Relaxed structures: P-6m2 InSe(0001) on P-421m BaSe3(101)

4 cells of InSe(0001) on 1 of BaSe3(101), with [10-10] along [010]; the film is strained by +4.9% and +4.8% in the plane and −3.5% along its normal. The learned potential PET-MAD placed the film on the substrate, for up to three pairs of terminations. DFT then relaxed up to 6 Å on each side of the interface, with the rest of the substrate held and the rest of the film rigid, and the same atoms of each slab alone.

The interface (14 Ba, 32 In and 74 Se atoms), relaxed in r2SCAN+rVV10:
120
Lattice="7.3075 0 0 0 8.4428 0 0 0 71.68" pbc="T T F"
Se 5.028 3.914 7.339
Ba 3.701 1.104 8.29
Se 0.079 0.675 8.694
Se 2.337 6.422 8.723
Se 5.891 7.321 9.062
Se 3.746 4.552 9.223
Ba 7.252 4.404 9.808
Se 1.395 1.34 10.563
Se 5.093 1.928 11.115
Ba 3.636 7.371 11.717
Se 7.298 7.068 12.36
Se 2.246 4.382 12.469
Se 5.91 5.188 12.795
Se 3.654 2.51 12.918
Ba 0 2.147 13.546
Se 1.397 7.607 14.195
Se 5.051 8.292 14.726
Ba 3.654 5.309 15.376
Se 0 4.946 16.003
Se 2.256 2.268 16.126
Se 5.91 3.07 16.455
Se 3.654 0.392 16.578
Ba 0 0.029 17.206
Se 1.397 5.489 17.855
Se 5.051 6.174 18.386
Ba 3.654 3.191 19.035
Se 0 2.828 19.662
Se 2.256 0.15 19.786
Se 5.91 0.952 20.115
Se 3.654 6.717 20.238
Ba 0 6.354 20.866
Se 1.397 3.371 21.515
Se 5.051 4.056 22.046
Ba 3.654 1.073 22.695
Se 0 0.711 23.322
Se 2.256 6.475 23.446
Se 5.91 7.277 23.775
Se 3.654 4.599 23.898
Ba 0 4.236 24.526
Se 1.397 1.253 25.175
Se 5.051 1.938 25.706
Ba 3.654 7.398 26.355
Se 0 7.036 26.982
Se 2.258 4.35 27.132
Se 5.903 5.157 27.413
Se 3.65 2.465 27.557
Ba 7.29 2.143 28.205
Se 1.423 7.581 28.81
Se 5.037 8.202 29.395
Ba 3.665 5.144 30.037
Se 0.039 4.94 30.571
Se 2.26 2.225 30.827
Se 5.961 3.114 31.217
Se 3.705 0.409 31.253
Ba 0.055 0.023 31.676
Se 1.402 5.612 32.396
Se 2.502 3.105 34.721
Se 6.095 5.239 34.724
Se 6.151 0.978 34.826
Se 2.485 7.378 34.849
In 0.078 3.154 35.879
In 3.704 5.197 35.929
In 3.677 1.052 35.969
In 0.028 7.277 35.972
In 3.7 0.999 38.749
In 0.041 3.112 38.705
In 3.686 5.214 38.725
In 0.037 7.322 38.757
Se 6.131 0.996 39.885
Se 2.477 3.107 39.885
Se 6.131 5.217 39.885
Se 2.477 7.328 39.885
Se 3.677 1.007 42.925
Se 0.023 3.118 42.925
Se 3.677 5.229 42.925
Se 0.023 7.34 42.925
In 1.242 1.008 44.082
In 4.896 3.118 44.082
In 1.242 5.229 44.082
In 4.896 7.34 44.082
In 1.25 1.001 46.875
In 4.903 3.112 46.875
In 1.25 5.223 46.875
In 4.903 7.334 46.875
Se 3.687 1.001 48.034
Se 0.034 3.112 48.034
Se 3.687 5.223 48.034
Se 0.034 7.334 48.034
Se 6.119 1.003 51.068
Se 2.465 3.114 51.068
Se 6.119 5.224 51.068
Se 2.465 7.335 51.068
In 3.684 1.003 52.223
In 0.031 3.114 52.223
In 3.684 5.224 52.223
In 0.031 7.335 52.223
In 3.693 0.996 55.016
In 0.039 3.107 55.016
In 3.693 5.218 55.016
In 0.039 7.328 55.016
Se 6.131 0.996 56.175
Se 2.477 3.107 56.175
Se 6.131 5.217 56.175
Se 2.477 7.328 56.175
Se 3.677 1.007 59.216
Se 0.023 3.118 59.216
Se 3.677 5.229 59.216
Se 0.023 7.34 59.216
In 1.242 1.008 60.372
In 4.896 3.118 60.372
In 1.242 5.229 60.372
In 4.896 7.34 60.372
In 1.236 1.001 63.174
In 4.89 3.112 63.174
In 1.236 5.223 63.174
In 4.89 7.333 63.174
Se 3.672 1.001 64.335
Se 0.019 3.112 64.335
Se 3.672 5.222 64.335
Se 0.019 7.333 64.335

The strained slab of P-6m2 InSe(0001) alone (32 In and 32 Se atoms), relaxed in r2SCAN+rVV10:
64
Lattice="7.3075 0 0 0 8.4428 0 0 0 43.2" pbc="T T F"
Se 6.137 0.987 6.816
Se 2.483 3.097 6.818
Se 6.136 5.208 6.816
Se 2.483 7.319 6.816
In 3.701 0.987 7.977
In 0.046 3.098 7.976
In 3.7 5.208 7.977
In 0.047 7.318 7.976
In 3.698 0.989 10.78
In 0.043 3.1 10.78
In 3.697 5.21 10.78
In 0.043 7.32 10.779
Se 6.133 0.989 11.933
Se 2.48 3.1 11.933
Se 6.133 5.211 11.933
Se 2.48 7.321 11.933
Se 3.679 1.001 14.974
Se 0.025 3.111 14.974
Se 3.679 5.222 14.974
Se 0.025 7.333 14.974
In 1.244 1.001 16.13
In 4.898 3.112 16.13
In 1.244 5.223 16.13
In 4.898 7.333 16.13
In 1.252 0.995 18.923
In 4.906 3.106 18.923
In 1.252 5.216 18.923
In 4.906 7.327 18.923
Se 3.69 0.995 20.083
Se 0.036 3.106 20.083
Se 3.69 5.216 20.083
Se 0.036 7.327 20.083
Se 6.121 0.996 23.117
Se 2.468 3.107 23.117
Se 6.121 5.218 23.117
Se 2.468 7.328 23.117
In 3.687 0.996 24.272
In 0.033 3.107 24.272
In 3.687 5.218 24.272
In 0.033 7.329 24.272
In 3.696 0.99 27.064
In 0.042 3.1 27.064
In 3.696 5.211 27.064
In 0.042 7.322 27.064
Se 6.133 0.989 28.224
Se 2.48 3.1 28.224
Se 6.133 5.211 28.224
Se 2.48 7.321 28.224
Se 3.679 1.001 31.265
Se 0.025 3.111 31.265
Se 3.679 5.222 31.265
Se 0.025 7.333 31.265
In 1.244 1.001 32.421
In 4.898 3.112 32.421
In 1.244 5.223 32.421
In 4.898 7.333 32.421
In 1.238 0.995 35.223
In 4.892 3.105 35.223
In 1.238 5.216 35.223
In 4.892 7.327 35.223
Se 3.675 0.994 36.384
Se 0.021 3.105 36.384
Se 3.675 5.216 36.384
Se 0.021 7.326 36.384
